Relaxed surfaces of Ac2MoO6 (I41/acd)

Miller indices refer to the conventional cell with roughly a = 6.0 Å, c = 33.6 Å. A slab's termination, or an adsorbate's site, needn't be the most stable one. Unless it was free, the lattice is the bulk crystal's, which may come from another functional.

A (114) slab (24 Ac, 12 Mo and 72 O atoms), relaxed in r2SCAN with the first 46 atoms held:
108
Lattice="8.4823 0 0 4.2411 18.4551 0 0 0 28.6999" pbc="T T F"
O 6.04 14.345 12.042
O 8.804 14.349 12.035
Ac 5.301 9.891 12.121
Ac 9.543 9.891 12.121
O 7.426 11.726 12.239
O 9.539 4.78 12.695
Ac 3.181 6.614 12.812
Ac 7.422 6.614 12.812
O 2.443 2.16 12.891
O 8.16 2.157 12.898
O 3.177 13.712 13.267
Mo 1.06 3.152 13.408
Mo 5.301 3.152 13.408
O 5.285 7.758 13.423
O 9.559 7.773 13.393
O 5.285 17.001 13.393
O 9.559 16.985 13.423
O 3.177 11.047 13.55
O 3.919 4.147 13.919
O 6.684 4.143 13.926
Ac 7.422 18.144 14.004
Ac 11.663 18.144 14.004
O 5.298 1.523 14.122
O 7.426 13.033 14.578
Ac 5.301 14.867 14.696
Ac 9.543 14.867 14.696
O 6.04 10.413 14.774
O 8.804 10.41 14.781
O 1.064 3.51 15.15
O 3.164 6.783 15.306
O 7.439 6.799 15.277
Mo 3.181 11.405 15.292
Mo 7.422 11.405 15.292
O 7.405 16.026 15.277
O 11.68 16.011 15.306
O 1.064 0.845 15.433
O 4.563 12.4 15.802
O 10.281 12.396 15.809
Ac 5.301 7.942 15.887
Ac 9.543 7.942 15.887
O 3.185 9.776 16.005
O 5.298 2.831 16.461
Ac 3.181 4.665 16.579
Ac 7.422 4.665 16.579
O 3.919 0.208 16.664
O 6.684 0.211 16.657
O 9.549 5.572 7.999
O 5.276 6.383 8.681
Ac 3.23 8.32 9.222
Ac 7.375 8.307 9.228
O 3.89 3.883 9.318
O 6.687 3.909 9.299
O 9.536 9.168 9.583
O 5.308 9.319 9.648
Mo 5.283 4.899 9.682
Mo 9.551 5.196 9.677
O 1.048 0.423 9.831
O 5.311 0.441 9.783
O 7.418 13.39 9.781
O 1.058 3.443 10.026
Ac 3.175 1.522 10.275
Ac 7.426 1.574 10.268
O 2.492 6.094 10.322
O 8.13 6.092 10.324
O 11.658 14.837 10.623
Ac 5.243 16.745 10.993
Ac 9.595 16.753 10.984
O 10.284 12.249 11.131
O 4.556 12.266 11.138
O 5.301 5.53 11.366
O 3.195 8.74 11.522
O 7.407 8.719 11.54
Mo 3.174 13.266 11.525
Mo 7.421 13.363 11.498
O 7.434 17.792 11.512
O 11.646 17.883 11.549
O 5.305 2.787 11.669
O 7.418 11.77 17.031
Mo 5.302 1.193 17.202
Mo 1.067 1.291 17.175
O 5.317 5.837 17.16
O 9.528 5.816 17.178
O 5.318 15.128 17.151
O 9.53 15.219 17.188
O 7.422 9.026 17.334
O 2.44 2.307 17.569
O 8.168 2.291 17.562
Ac 7.369 16.259 17.716
Ac 11.722 16.267 17.707
O 5.307 18.175 18.077
O 4.593 8.465 18.376
O 10.232 8.463 18.378
Ac 5.298 12.983 18.432
Ac 9.548 13.035 18.425
O 3.184 11.114 18.674
O 5.305 1.166 18.918
O 7.412 14.115 18.917
O 11.676 14.133 18.869
Mo 3.172 9.36 19.023
Mo 7.44 9.658 19.018
O 7.416 5.238 19.052
O 3.187 5.388 19.117
O 6.036 10.648 19.401
O 8.833 10.673 19.382
Ac 5.348 6.249 19.472
Ac 9.493 6.237 19.478
O 7.448 8.173 20.019
O 3.175 8.984 20.7
